Relaxed surfaces of MnCo3Al2 (P4/mmm)

Miller indices refer to the conventional cell with roughly a = 2.9 Å, c = 8.5 Å. A slab's termination, or an adsorbate's site, needn't be the most stable one. Unless it was free, the lattice is the bulk crystal's, which may come from another functional.

A (207) slab (24 Al, 36 Co and 12 Mn atoms, net moment 1.6 μB), relaxed in r2SCAN with the first 28 atoms held:
72
Lattice="2.8552 0 0 0 26.1951 0 0 0 25.1913" pbc="T T F"
Al 0 23.322 10.54
Co 1.428 25.302 10.669
Mn 0 1.116 10.831
Co 1.428 3.125 10.994
Al 0 5.104 11.122
Co 1.428 7.12 11.293
Al 0 9.135 11.463
Co 1.428 11.115 11.592
Mn 0 13.124 11.754
Co 1.428 15.133 11.917
Al 0 17.113 12.045
Co 1.428 19.128 12.216
Al 0 21.144 12.386
Co 1.428 23.124 12.514
Mn 0 25.132 12.677
Co 1.428 0.946 12.84
Al 0 2.926 12.968
Co 1.428 4.941 13.138
Al 0 6.957 13.309
Co 1.428 8.937 13.437
Mn 0 10.946 13.6
Co 1.428 12.954 13.762
Al 0 14.934 13.891
Co 1.428 16.95 14.061
Al 0 18.965 14.232
Co 1.428 20.945 14.36
Mn 0 22.954 14.523
Co 1.428 24.963 14.685
Mn 0 5.481 7.164
Co 1.428 7.531 7.305
Al 0 9.511 7.431
Co 1.428 11.437 7.638
Al 0 13.41 7.774
Co 1.428 15.404 7.858
Mn 0 17.472 8.063
Co 1.428 19.559 8.198
Al 0 21.531 8.373
Co 1.428 23.451 8.563
Al 0 25.43 8.684
Co 1.428 1.224 8.812
Mn 0 3.281 8.988
Co 1.428 5.315 9.13
Al 0 7.31 9.296
Co 1.428 9.288 9.471
Al 0 11.315 9.616
Co 1.428 13.311 9.778
Mn 0 15.296 9.87
Co 1.428 17.326 10.046
Al 0 19.313 10.192
Co 1.428 21.295 10.398
Al 0 0.755 14.817
Co 1.428 2.783 14.959
Al 0 4.77 15.161
Co 1.428 6.76 15.311
Mn 0 8.795 15.492
Co 1.428 10.781 15.59
Al 0 12.772 15.743
Co 1.428 14.787 15.876
Al 0 16.731 15.979
Co 1.428 18.67 16.309
Mn 0 20.777 16.375
Co 1.428 22.848 16.539
Al 0 24.841 16.669
Co 1.428 0.63 16.796
Al 0 2.556 16.986
Co 1.428 4.534 17.154
Mn 0 6.628 17.295
Co 1.428 8.711 17.505
Al 0 10.727 17.6
Co 1.428 12.748 17.73
Al 0 14.738 17.918
Co 1.428 16.888 17.955

A (102) slab (20 Al, 30 Co and 10 Mn atoms), relaxed in r2SCAN with the first 24 atoms held:
60
Lattice="2.8552 0 0 0 20.4244 0 0 0 25.7275" pbc="T T F"
Co 1.428 2.711 10.691
Co 1.428 12.923 10.691
Al 0 0.725 11.073
Al 0 10.937 11.073
Co 1.428 8.997 11.486
Co 1.428 19.209 11.486
Mn 0 7.019 11.874
Mn 0 17.231 11.874
Co 1.428 5.041 12.262
Co 1.428 15.254 12.262
Al 0 3.101 12.675
Al 0 13.313 12.675
Co 1.428 1.115 13.058
Co 1.428 11.327 13.058
Al 0 9.341 13.44
Al 0 19.553 13.44
Co 1.428 7.4 13.853
Co 1.428 17.612 13.853
Mn 0 5.423 14.241
Mn 0 15.635 14.241
Co 1.428 3.445 14.629
Co 1.428 13.657 14.629
Al 0 1.504 15.043
Al 0 11.717 15.043
Mn 0 0.003 7.16
Mn 0 10.216 7.16
Co 1.428 8.188 7.494
Co 1.428 18.4 7.494
Al 0 6.244 7.955
Al 0 16.456 7.955
Co 1.428 4.317 8.35
Co 1.428 14.529 8.35
Al 0 2.372 8.68
Al 0 12.585 8.68
Co 1.428 0.43 9.078
Co 1.428 10.643 9.078
Mn 0 8.613 9.479
Mn 0 18.825 9.479
Co 1.428 6.671 9.916
Co 1.428 16.883 9.916
Al 0 4.704 10.304
Al 0 14.916 10.304
Co 1.428 9.758 15.433
Co 1.428 19.97 15.433
Al 0 7.758 15.801
Al 0 17.97 15.801
Co 1.428 5.795 16.23
Co 1.428 16.007 16.23
Mn 0 3.838 16.566
Mn 0 14.05 16.566
Co 1.428 1.902 17.16
Co 1.428 12.114 17.16
Al 0 10.073 17.433
Al 0 20.285 17.433
Co 1.428 8.102 17.771
Co 1.428 18.314 17.771
Al 0 6.098 18.206
Al 0 16.31 18.206
Co 1.428 3.928 18.525
Co 1.428 14.14 18.525

A (221) slab (24 Al, 36 Co and 12 Mn atoms, net moment 1.8 μB), relaxed in r2SCAN with the first 26 atoms held:
72
Lattice="4.0379 0 0 2.0189 17.0528 0 0 0 26.14" pbc="T T F"
Co 2.019 6.516 10.981
Mn 4.038 7.929 11.149
Co 2.019 9.341 11.318
Al 4.038 10.709 11.481
Co 2.019 12.132 11.651
Al 4.038 13.555 11.82
Co 2.019 14.923 11.983
Mn 4.038 16.336 12.152
Co 4.038 0.696 12.32
Al 2.019 2.064 12.483
Co 4.038 3.486 12.653
Al 2.019 4.909 12.823
Co 4.038 6.277 12.986
Mn 2.019 7.69 13.154
Co 4.038 9.102 13.323
Al 2.019 10.47 13.486
Co 4.038 11.893 13.655
Al 2.019 13.316 13.825
Co 4.038 14.684 13.988
Mn 2.019 16.097 14.157
Co 2.019 0.456 14.325
Al 4.038 1.824 14.488
Co 2.019 3.247 14.658
Al 4.038 4.67 14.827
Co 2.019 6.038 14.991
Mn 4.038 7.451 15.159
Mn 4.038 8.445 7.145
Co 2.019 9.935 7.313
Al 4.038 11.258 7.433
Co 2.019 12.637 7.669
Al 4.038 14.01 7.823
Co 2.019 15.366 7.942
Mn 4.038 16.825 8.161
Co 4.038 1.235 8.289
Al 2.019 2.59 8.485
Co 4.038 3.976 8.684
Al 2.019 5.367 8.771
Co 4.038 6.701 8.948
Mn 2.019 8.172 9.133
Co 4.038 9.586 9.294
Al 2.019 10.975 9.487
Co 4.038 12.369 9.686
Al 2.019 13.797 9.811
Co 4.038 15.175 9.976
Mn 2.019 16.587 10.101
Co 2.019 0.937 10.311
Al 4.038 2.314 10.472
Co 2.019 3.725 10.69
Al 4.038 5.137 10.828
Co 2.019 8.872 15.31
Al 4.038 10.24 15.505
Co 2.019 11.662 15.619
Al 4.038 13.064 15.839
Co 2.019 14.437 15.998
Mn 4.038 15.845 16.21
Co 4.038 0.213 16.337
Al 2.019 1.576 16.498
Co 4.038 2.995 16.622
Al 2.019 4.379 16.761
Mn 2.019 7.262 17.102
Co 4.038 5.807 17.157
Co 4.038 8.651 17.368
Al 2.019 10.019 17.492
Co 4.038 11.405 17.644
Al 2.019 12.799 17.87
Co 4.038 14.158 18.03
Mn 2.019 15.61 18.145
Co 2.019 0.005 18.378
Al 4.038 1.349 18.544
Co 2.019 2.776 18.622
Co 2.019 5.478 18.846
Al 4.038 4.046 18.881

A (111) slab (24 Al, 36 Co and 12 Mn atoms), relaxed in r2SCAN:
72
Lattice="4.0379 0 0 0 17.4076 0 0 0 26.0633" pbc="T T F"
Mn 0 8.274 7.15
Co 2.019 9.739 7.483
Co 0 1.019 7.631
Al 2.019 2.44 7.757
Al 0 11.038 7.759
Co 0 3.665 8.208
Co 2.019 12.373 8.153
Al 2.019 5.051 8.398
Al 0 13.724 8.448
Co 0 6.332 8.738
Co 2.019 15.056 8.71
Mn 2.019 7.777 9.08
Mn 0 16.418 9.122
Co 2.019 0.476 9.246
Co 0 9.163 9.414
Al 0 1.847 9.837
Al 2.019 10.52 9.767
Co 2.019 3.203 10.136
Co 0 11.876 10.131
Al 2.019 13.279 10.405
Al 0 4.581 10.457
Co 2.019 5.923 10.73
Co 0 14.614 10.744
Mn 2.019 16.008 11.006
Mn 0 7.295 11.052
Co 2.019 8.68 11.38
Co 0 17.381 11.369
Al 2.019 1.312 11.674
Al 0 10.014 11.723
Co 0 2.716 12.088
Co 2.019 11.418 12.06
Al 2.019 4.118 12.401
Al 0 12.809 12.395
Co 0 5.453 12.737
Co 2.019 14.163 12.688
Mn 2.019 6.834 13.032
Mn 0 15.531 13.031
Co 2.019 16.912 13.326
Co 0 8.202 13.374
Al 0 0.839 13.662
Al 2.019 9.556 13.668
Co 2.019 2.241 13.975
Co 0 10.946 14.002
Al 2.019 12.351 14.34
Al 0 3.645 14.389
Co 2.019 4.984 14.693
Co 0 13.684 14.683
Mn 2.019 15.07 15.011
Mn 0 6.357 15.057
Co 2.019 7.751 15.319
Co 0 16.442 15.333
Al 2.019 0.375 15.606
Al 0 9.086 15.658
Co 0 1.754 15.926
Co 2.019 10.488 15.932
Al 2.019 3.11 16.226
Al 0 11.845 16.296
Co 2.019 13.202 16.649
Co 0 4.481 16.817
Mn 2.019 5.947 16.94
Mn 0 14.587 16.983
Co 2.019 16.032 17.325
Co 0 7.309 17.352
Al 2.019 8.641 17.615
Al 0 17.314 17.664
Co 2.019 1.292 17.855
Co 0 9.991 17.909
Al 0 2.517 18.306
Al 2.019 11.326 18.304
Co 2.019 3.938 18.432
Co 0 12.625 18.58
Mn 2.019 14.09 18.913

A (111) slab (24 Al, 36 Co and 12 Mn atoms), relaxed in r2SCAN with the first 28 atoms held:
72
Lattice="4.0379 0 0 0 17.4076 0 0 0 25.7333" pbc="T T F"
Co 0 6.383 10.738
Co 2.019 15.087 10.738
Mn 2.019 7.767 11.068
Mn 0 16.471 11.068
Co 2.019 0.447 11.398
Co 0 9.151 11.398
Al 0 1.787 11.717
Al 2.019 10.491 11.717
Co 2.019 3.181 12.05
Co 0 11.885 12.05
Al 0 4.575 12.382
Al 2.019 13.279 12.382
Co 2.019 5.915 12.702
Co 0 14.619 12.702
Mn 0 7.299 13.032
Mn 2.019 16.003 13.032
Co 2.019 8.683 13.362
Co 0 17.386 13.362
Al 2.019 1.319 13.681
Al 0 10.023 13.681
Co 0 2.713 14.014
Co 2.019 11.417 14.014
Al 2.019 4.107 14.346
Al 0 12.81 14.346
Co 0 5.447 14.666
Co 2.019 14.151 14.666
Mn 2.019 6.831 14.996
Mn 0 15.534 14.996
Mn 0 0.039 7.155
Mn 2.019 8.743 7.155
Co 2.019 1.518 7.487
Co 0 10.221 7.487
Al 0 2.803 7.793
Al 2.019 11.507 7.793
Co 2.019 4.137 8.174
Co 0 12.841 8.174
Al 0 5.509 8.408
Al 2.019 14.213 8.408
Co 2.019 6.808 8.744
Co 0 15.512 8.744
Mn 0 8.242 9.096
Mn 2.019 16.946 9.096
Co 0 0.92 9.415
Co 2.019 9.624 9.415
Al 2.019 2.28 9.768
Al 0 10.984 9.768
Co 0 3.651 10.123
Co 2.019 12.355 10.123
Al 2.019 5.037 10.431
Al 0 13.74 10.431
Co 0 8.227 15.314
Co 2.019 16.93 15.314
Al 0 0.842 15.657
Al 2.019 9.546 15.657
Co 2.019 2.237 15.934
Co 0 10.94 15.934
Al 0 3.593 16.235
Al 2.019 12.297 16.235
Co 2.019 4.968 16.79
Co 0 13.672 16.79
Mn 0 6.411 16.903
Mn 2.019 15.114 16.903
Co 2.019 7.746 17.338
Co 0 16.45 17.338
Al 2.019 0.375 17.654
Al 0 9.079 17.654
Co 0 1.78 17.897
Co 2.019 10.484 17.897
Al 2.019 3.017 18.301
Al 0 11.721 18.301
Co 0 4.441 18.432
Co 2.019 13.144 18.432

A (101) slab (16 Al, 24 Co and 8 Mn atoms), relaxed in r2SCAN:
48
Lattice="2.8552 0 0 0 17.8698 0 0 0 26.0112" pbc="T T F"
Co 1.428 16.445 7.185
Co 1.428 0.935 7.95
Al 0 14.417 8.045
Al 0 5.184 8.066
Mn 0 8.019 8.842
Co 1.428 3.393 8.874
Co 1.428 12.613 8.974
Mn 0 17.022 9.039
Co 1.428 6.2 9.698
Al 0 10.767 9.797
Al 0 1.714 9.907
Co 1.428 15.215 9.881
Co 1.428 8.969 10.624
Al 0 4.404 10.681
Al 0 13.427 10.811
Co 1.428 17.85 10.831
Mn 0 7.117 11.554
Co 1.428 2.625 11.661
Co 1.428 11.593 11.669
Mn 0 16.048 11.733
Co 1.428 5.306 12.455
Al 0 9.775 12.495
Al 0 0.82 12.601
Co 1.428 14.238 12.632
Al 0 3.552 13.41
Co 1.428 8.004 13.379
Al 0 12.468 13.515
Co 1.428 16.937 13.556
Co 1.428 1.748 14.349
Mn 0 6.194 14.277
Co 1.428 10.649 14.342
Mn 0 15.125 14.456
Co 1.428 4.392 15.18
Al 0 8.815 15.2
Al 0 17.838 15.33
Co 1.428 13.273 15.387
Al 0 2.659 16.103
Co 1.428 7.027 16.13
Al 0 11.475 16.214
Co 1.428 16.042 16.312
Mn 0 5.22 16.971
Co 1.428 9.629 17.037
Co 1.428 0.979 17.136
Mn 0 14.223 17.169
Al 0 17.058 17.944
Al 0 7.825 17.966
Co 1.428 3.438 18.061
Co 1.428 5.798 18.825

A (203) slab (20 Al, 30 Co and 10 Mn atoms, net moment 1.7 μB), relaxed in r2SCAN with the first 24 atoms held:
60
Lattice="2.8552 0 0 0 18.9761 0 0 0 27.6611" pbc="T T F"
Co 1.428 5.641 11.593
Co 1.428 11.977 11.599
Co 1.428 18.312 11.604
Al 0 3.767 12.245
Al 0 10.054 12.226
Mn 0 16.398 12.236
Co 1.428 1.844 12.873
Co 1.428 8.18 12.878
Co 1.428 14.485 12.867
Mn 0 6.266 13.509
Al 0 12.611 13.519
Al 0 18.897 13.5
Co 1.428 4.352 14.141
Co 1.428 10.688 14.146
Co 1.428 17.023 14.152
Al 0 2.478 14.793
Al 0 8.765 14.773
Mn 0 15.11 14.783
Co 1.428 0.555 15.42
Co 1.428 6.891 15.425
Co 1.428 13.196 15.415
Al 0 17.608 16.047
Mn 0 4.977 16.057
Al 0 11.322 16.067
Al 0 6.233 7.221
Mn 0 18.954 7.153
Co 1.428 17 7.74
Co 1.428 4.42 7.837
Al 0 2.523 8.389
Mn 0 8.868 8.381
Al 0 15.132 8.454
Co 1.428 0.658 9.011
Co 1.428 6.966 8.998
Co 1.428 13.259 9.073
Al 0 5.053 9.724
Al 0 11.381 9.651
Mn 0 17.672 9.659
Co 1.428 3.116 10.341
Co 1.428 9.511 10.277
Co 1.428 15.807 10.34
Al 0 1.204 10.949
Mn 0 7.572 10.957
Al 0 13.899 10.958
Co 1.428 3.049 16.666
Co 1.428 9.416 16.698
Co 1.428 15.742 16.742
Al 0 1.183 17.302
Al 0 7.466 17.319
Mn 0 13.828 17.294
Co 1.428 5.553 17.994
Co 1.428 11.971 18.121
Co 1.428 18.272 18.115
Mn 0 3.627 18.546
Al 0 9.968 18.64
Al 0 16.236 18.694
Co 1.428 8.036 19.233
Co 1.428 14.127 19.241
Co 1.428 1.712 19.36
Al 0 6.101 19.911
Co 1.428 3.956 20.463

A (100) slab (16 Al, 24 Co and 8 Mn atoms), relaxed in r2SCAN:
48
Lattice="2.8552 0 0 0 16.9328 0 0 0 25.7009" pbc="T T F"
Co 1.428 4.502 7.112
Co 1.428 7.09 7.072
Co 1.428 9.548 7.069
Mn 0 0.035 8.472
Al 0 2.926 8.476
Al 0 11.168 8.498
Mn 0 8.399 8.649
Al 0 14.109 8.616
Al 0 5.684 8.69
Co 1.428 1.483 9.864
Co 1.428 12.651 9.876
Co 1.428 15.514 9.869
Co 1.428 9.869 9.995
Co 1.428 4.252 10.061
Co 1.428 7.038 10.09
Mn 0 0.026 11.344
Al 0 2.808 11.407
Al 0 11.255 11.403
Al 0 14.121 11.358
Al 0 5.66 11.509
Mn 0 8.471 11.487
Co 1.428 1.436 12.811
Co 1.428 12.689 12.792
Co 1.428 15.519 12.766
Co 1.428 4.223 12.909
Co 1.428 7.052 12.935
Co 1.428 9.903 12.89
Mn 0 0.004 14.214
Al 0 14.126 14.192
Al 0 2.789 14.297
Al 0 5.654 14.343
Al 0 11.275 14.294
Mn 0 8.493 14.357
Co 1.428 12.718 15.64
Co 1.428 15.504 15.611
Co 1.428 1.403 15.706
Co 1.428 4.184 15.824
Co 1.428 7.047 15.832
Co 1.428 9.949 15.837
Al 0 14.151 17.011
Al 0 5.643 17.084
Mn 0 16.866 17.053
Al 0 2.701 17.203
Mn 0 8.501 17.229
Al 0 11.392 17.225
Co 1.428 1.082 18.633
Co 1.428 12.968 18.589
Co 1.428 15.556 18.629

A (223) slab (24 Al, 36 Co and 12 Mn atoms, net moment 0.3 μB), relaxed in r2SCAN with the first 30 atoms held:
72
Lattice="4.0379 0 0 2.0189 17.9835 0 0 0 25.2219" pbc="T T F"
Al 2.019 1.957 10.463
Mn 4.038 7.972 10.471
Al 2.019 13.987 10.478
Co 4.038 3.306 10.946
Co 2.019 9.311 10.95
Co 4.038 15.284 10.942
Al 2.019 4.655 11.428
Al 4.038 10.608 11.414
Mn 2.019 16.624 11.421
Co 4.038 5.952 11.892
Co 2.019 11.958 11.896
Co 4.038 17.963 11.9
Al 4.038 1.277 12.364
Mn 2.019 7.292 12.372
Al 4.038 13.307 12.379
Co 2.019 2.626 12.847
Co 2.019 14.604 12.843
Co 4.038 8.631 12.851
Al 4.038 3.975 13.329
Al 2.019 9.929 13.315
Mn 4.038 15.944 13.322
Co 2.019 5.272 13.793
Co 4.038 11.278 13.797
Co 2.019 17.283 13.801
Al 2.019 0.597 14.265
Mn 4.038 6.612 14.273
Al 2.019 12.627 14.28
Co 4.038 1.946 14.748
Co 4.038 13.924 14.744
Co 2.019 7.951 14.752
Co 4.038 16.648 7.203
Co 4.037 4.723 7.335
Co 2.019 10.737 7.288
Al 2.018 6.103 7.576
Al 4.038 12.121 7.564
Mn 0 0.003 7.656
Co 2.019 1.382 8.049
Co 4.038 7.295 8.086
Co 2.019 13.308 8.155
Al 4.038 2.615 8.589
Mn 2.019 8.613 8.594
Al 4.038 14.638 8.596
Co 2.019 4.011 8.936
Co 4.038 9.999 8.901
Co 2.019 15.918 8.895
Mn 4.038 17.3 9.486
Al 4.038 5.351 9.61
Al 2.019 11.309 9.581
Co 4.038 0.659 10.011
Co 2.019 6.635 10.009
Co 4.038 12.62 10.029
Al 2.019 3.282 15.199
Al 4.038 9.251 15.2
Mn 2.019 15.27 15.255
Co 2.019 10.6 15.644
Co 4.038 4.568 15.725
Co 4.038 16.611 15.699
Mn 2.019 5.917 16.187
Al 4.038 11.93 16.157
Al 2.019 17.918 16.171
Co 2.019 1.281 16.585
Co 4.038 7.306 16.701
Co 2.019 13.234 16.676
Mn 4.038 14.61 17.134
Al 4.038 2.458 17.201
Al 2.019 8.562 17.167
Co 2.019 3.745 17.547
Co 4.038 9.917 17.523
Co 2.019 15.933 17.654
Al 2.019 11.185 17.991
Al 4.038 17.33 17.999
Mn 4.038 5.164 18.065

A (112) slab (24 Al, 36 Co and 12 Mn atoms, net moment 3.8 μB), relaxed in r2SCAN with the first 28 atoms held:
72
Lattice="4.0379 0 0 0 18.76 0 0 0 25.2138" pbc="T T F"
Co 0 1.214 10.785
Mn 0 5.904 10.785
Co 0 10.594 10.785
Mn 0 15.284 10.785
Al 2.019 2.507 11.401
Co 2.019 7.188 11.397
Al 2.019 11.887 11.401
Co 2.019 16.568 11.397
Co 0 3.75 11.995
Al 0 8.431 11.99
Co 0 13.13 11.995
Al 0 17.811 11.99
Co 2.019 0.344 12.607
Mn 2.019 5.034 12.607
Co 2.019 9.724 12.607
Mn 2.019 14.415 12.607
Al 0 1.638 13.224
Co 0 6.319 13.219
Al 0 11.018 13.224
Co 0 15.699 13.219
Co 2.019 2.881 13.817
Al 2.019 7.562 13.812
Co 2.019 12.261 13.817
Al 2.019 16.942 13.812
Mn 0 4.165 14.429
Co 0 8.855 14.429
Mn 0 13.545 14.429
Co 0 18.235 14.429
Mn 0 7.677 7.124
Co 0 12.404 7.322
Co 2.019 9.041 7.747
Al 2.019 13.726 7.715
Al 2.019 4.083 7.823
Co 2.019 18.425 7.931
Al 0 1.041 8.248
Co 0 5.434 8.28
Co 0 14.865 8.342
Al 0 10.189 8.364
Mn 2.019 6.777 8.935
Co 2.019 11.51 8.873
Co 2.019 2.015 9.012
Mn 2.019 16.129 8.972
Co 0 17.493 9.397
Co 0 8.061 9.547
Al 0 3.352 9.602
Al 0 12.768 9.656
Co 2.019 4.616 10.165
Al 2.019 9.326 10.168
Co 2.019 14.008 10.188
Al 2.019 18.686 10.258
Al 2.019 0.731 15.01
Co 2.019 5.48 15.028
Al 2.019 10.15 15.009
Co 2.019 14.809 15.046
Al 0 16.075 15.53
Al 0 6.714 15.657
Co 0 11.372 15.673
Co 0 1.995 15.778
Mn 2.019 3.383 16.218
Co 2.019 8.04 16.191
Mn 2.019 12.664 16.287
Co 2.019 17.314 16.381
Co 0 14.028 16.824
Co 0 4.57 16.927
Al 0 9.134 16.918
Al 0 18.59 16.895
Co 2.019 1.178 17.33
Al 2.019 5.951 17.389
Co 2.019 10.363 17.447
Al 2.019 14.969 17.59
Co 0 16.317 17.864
Mn 0 11.905 18.032

A (112) slab (24 Al, 36 Co and 12 Mn atoms), relaxed in r2SCAN with the first 32 atoms held:
72
Lattice="4.0379 0 0 0 18.76 0 0 0 24.6014" pbc="T T F"
Co 2.019 3.821 10.172
Mn 2.019 8.511 10.172
Co 2.019 13.201 10.172
Mn 2.019 17.891 10.172
Co 0 0.415 10.785
Al 0 5.114 10.789
Co 0 9.795 10.785
Al 0 14.494 10.789
Al 2.019 1.658 11.378
Co 2.019 6.358 11.382
Al 2.019 11.038 11.378
Co 2.019 15.738 11.382
Co 0 2.952 11.995
Mn 0 7.642 11.995
Co 0 12.332 11.995
Mn 0 17.022 11.995
Al 2.019 4.245 12.611
Co 2.019 8.926 12.607
Al 2.019 13.625 12.611
Co 2.019 18.306 12.607
Al 0 0.789 13.2
Co 0 5.489 13.204
Al 0 10.169 13.2
Co 0 14.869 13.204
Co 2.019 2.083 13.817
Mn 2.019 6.773 13.817
Co 2.019 11.463 13.817
Mn 2.019 16.153 13.817
Al 0 3.376 14.434
Co 0 8.057 14.429
Al 0 12.756 14.434
Co 0 17.437 14.429
Al 0 6.72 7.212
Al 0 16.1 7.212
Co 0 2.266 7.326
Co 0 11.646 7.326
Al 2.019 3.648 7.643
Al 2.019 13.028 7.643
Co 2.019 8.118 7.674
Co 2.019 17.498 7.674
Co 0 4.63 8.403
Mn 0 9.326 8.367
Co 0 14.01 8.403
Mn 0 18.706 8.367
Co 2.019 1.339 8.783
Co 2.019 10.719 8.783
Al 2.019 5.978 8.955
Al 2.019 15.358 8.955
Al 0 2.532 9.65
Co 0 7.208 9.571
Al 0 11.912 9.65
Co 0 16.588 9.571
Al 2.019 9.318 14.893
Al 2.019 18.698 14.893
Co 2.019 4.629 15.043
Co 2.019 14.009 15.043
Mn 0 5.906 15.681
Mn 0 15.286 15.681
Co 0 1.133 15.82
Co 0 10.513 15.82
Co 2.019 7.303 16.198
Co 2.019 16.683 16.198
Al 2.019 2.527 16.256
Al 2.019 11.907 16.256
Co 0 3.706 16.867
Co 0 13.086 16.867
Al 0 8.191 17.008
Al 0 17.571 17.008
Co 2.019 0.216 17.216
Co 2.019 9.596 17.216
Mn 2.019 5.213 17.439
Mn 2.019 14.593 17.439

A (225) slab (24 Al, 36 Co and 12 Mn atoms, net moment 0.8 μB), relaxed in r2SCAN with the first 28 atoms held:
72
Lattice="4.0379 0 0 2.0189 19.7136 0 0 0 24.5234" pbc="T T F"
Mn 4.038 18.68 10.308
Co 4.038 7.084 10.447
Al 2.019 15.241 10.608
Co 2.019 3.636 10.742
Al 4.038 11.745 10.875
Co 4.038 0.188 11.037
Mn 2.019 8.306 11.175
Co 4.038 16.424 11.314
Al 4.038 4.867 11.475
Co 2.019 12.976 11.609
Al 2.019 1.371 11.742
Co 4.038 9.528 11.904
Mn 2.019 17.646 12.042
Co 2.019 6.05 12.181
Al 4.038 14.207 12.342
Co 4.038 2.602 12.476
Al 2.019 10.711 12.609
Co 4.038 18.868 12.771
Mn 4.038 7.272 12.909
Co 2.019 15.39 13.048
Al 2.019 3.833 13.21
Co 4.038 11.942 13.343
Al 4.038 0.338 13.476
Co 2.019 8.494 13.638
Mn 4.038 16.612 13.776
Co 4.038 5.016 13.915
Al 2.019 13.173 14.077
Co 2.019 1.568 14.21
Al 2.019 17.156 7.193
Co 2.019 5.859 7.505
Al 4.038 13.968 7.465
Co 4.038 2.204 7.696
Mn 2.019 10.21 7.674
Co 4.038 18.509 7.78
Al 4.038 7.177 7.876
Co 2.019 14.989 8.232
Al 2.019 3.504 8.252
Co 4.038 11.639 8.415
Mn 2.019 19.622 8.601
Co 2.019 8.019 8.749
Co 4.038 4.734 8.874
Al 4.038 16.262 8.857
Co 2.019 1.25 9.166
Al 2.019 12.791 9.155
Mn 4.038 9.339 9.396
Co 2.019 17.431 9.592
Al 2.019 5.878 9.853
Co 4.038 13.997 9.918
Al 4.038 2.439 10.048
Co 2.019 10.562 10.122
Al 4.038 9.661 14.274
Co 2.019 17.837 14.512
Mn 2.019 6.22 14.684
Al 4.038 2.795 14.84
Co 4.038 14.37 14.812
Co 2.019 10.87 15.19
Al 4.038 19.043 15.186
Co 4.038 7.458 15.457
Mn 2.019 15.584 15.537
Co 2.019 3.872 15.84
Al 4.038 12.166 15.758
Co 4.038 0.607 15.904
Al 2.019 8.576 16.104
Mn 4.038 5.222 16.335
Co 4.038 16.853 16.31
Co 2.019 13.208 16.512
Co 4.038 9.902 16.639
Al 2.019 1.484 16.764
Al 2.019 18.156 16.896
Co 2.019 6.332 17.08
Co 4.038 2.832 17.178
Mn 4.038 14.526 17.258

A (112) slab (24 Al, 36 Co and 12 Mn atoms), relaxed in r2SCAN:
72
Lattice="4.0379 0 0 0 18.76 0 0 0 24.6252" pbc="T T F"
Al 0 2.501 7.241
Al 0 11.881 7.241
Co 0 7.233 7.273
Co 0 16.613 7.273
Mn 2.019 8.698 7.672
Mn 2.019 18.078 7.672
Co 2.019 3.807 7.819
Co 2.019 13.187 7.819
Co 0 0.437 8.404
Al 0 5.022 8.397
Co 0 9.817 8.404
Al 0 14.402 8.397
Co 2.019 6.423 8.686
Co 2.019 15.803 8.686
Al 2.019 1.695 8.981
Al 2.019 11.075 8.981
Mn 0 7.642 9.579
Mn 0 17.022 9.579
Co 0 2.939 9.65
Co 0 12.319 9.65
Al 2.019 4.264 10.202
Co 2.019 8.942 10.164
Al 2.019 13.644 10.202
Co 2.019 18.322 10.164
Al 0 0.789 10.804
Co 0 5.483 10.796
Al 0 10.169 10.804
Co 0 14.863 10.796
Co 2.019 2.089 11.414
Mn 2.019 6.776 11.36
Co 2.019 11.469 11.414
Mn 2.019 16.156 11.36
Al 0 3.379 12.046
Co 0 8.044 12.007
Al 0 12.759 12.046
Co 0 17.424 12.007
Co 2.019 4.633 12.618
Al 2.019 9.297 12.579
Co 2.019 14.013 12.618
Al 2.019 18.678 12.579
Co 0 1.207 13.211
Co 0 10.587 13.211
Mn 0 5.9 13.265
Mn 0 15.28 13.265
Al 2.019 2.507 13.821
Co 2.019 7.193 13.829
Al 2.019 11.887 13.821
Co 2.019 16.573 13.829
Al 0 8.413 14.423
Al 0 17.793 14.423
Co 0 3.734 14.461
Co 0 13.114 14.461
Co 2.019 0.358 14.975
Mn 2.019 5.034 15.047
Co 2.019 9.738 14.975
Mn 2.019 14.414 15.047
Al 0 1.602 15.645
Al 0 10.982 15.645
Co 0 6.253 15.939
Co 0 15.633 15.939
Co 2.019 2.86 16.221
Al 2.019 7.654 16.228
Co 2.019 12.24 16.221
Al 2.019 17.034 16.228
Co 0 8.869 16.806
Co 0 18.249 16.806
Mn 0 3.978 16.953
Mn 0 13.358 16.953
Al 2.019 0.796 17.384
Co 2.019 5.443 17.353
Al 2.019 10.176 17.384
Co 2.019 14.823 17.353

A (110) slab (16 Al, 24 Co and 8 Mn atoms, net moment 3.8 μB), relaxed in RPBE:
48
Lattice="4.0974 0 0 0 17.1406 0 0 0 20.426" pbc="T T F"
Mn 0 0 7.116
Al 0 2.863 7.076
Al 0 5.721 7.055
Mn 0 8.57 7.118
Al 0 11.42 7.055
Al 0 14.278 7.076
Co 2.049 1.464 7.231
Co 2.049 4.292 7.207
Co 2.049 7.116 7.236
Co 2.049 10.024 7.236
Co 2.049 12.849 7.207
Co 2.049 15.677 7.231
Mn 2.049 0 9.159
Co 0 1.405 9.197
Al 2.049 2.854 9.205
Co 0 4.286 9.199
Al 2.049 5.717 9.206
Co 0 7.165 9.195
Mn 2.049 8.57 9.166
Co 0 9.976 9.195
Al 2.049 11.424 9.206
Co 0 12.854 9.199
Al 2.049 14.286 9.205
Co 0 15.735 9.197
Co 2.049 1.405 11.229
Al 0 2.854 11.221
Co 2.049 4.286 11.227
Al 0 5.717 11.22
Co 2.049 7.165 11.231
Co 2.049 9.976 11.231
Al 0 11.424 11.22
Co 2.049 12.854 11.227
Al 0 14.286 11.221
Co 2.049 15.735 11.229
Mn 0 0 11.267
Mn 0 8.57 11.26
Co 0 1.464 13.195
Co 0 4.292 13.219
Co 0 7.116 13.19
Co 0 10.024 13.19
Co 0 12.849 13.219
Co 0 15.677 13.195
Mn 2.049 0 13.31
Al 2.049 2.863 13.35
Mn 2.049 8.57 13.308
Al 2.049 14.278 13.35
Al 2.049 5.721 13.371
Al 2.049 11.42 13.371
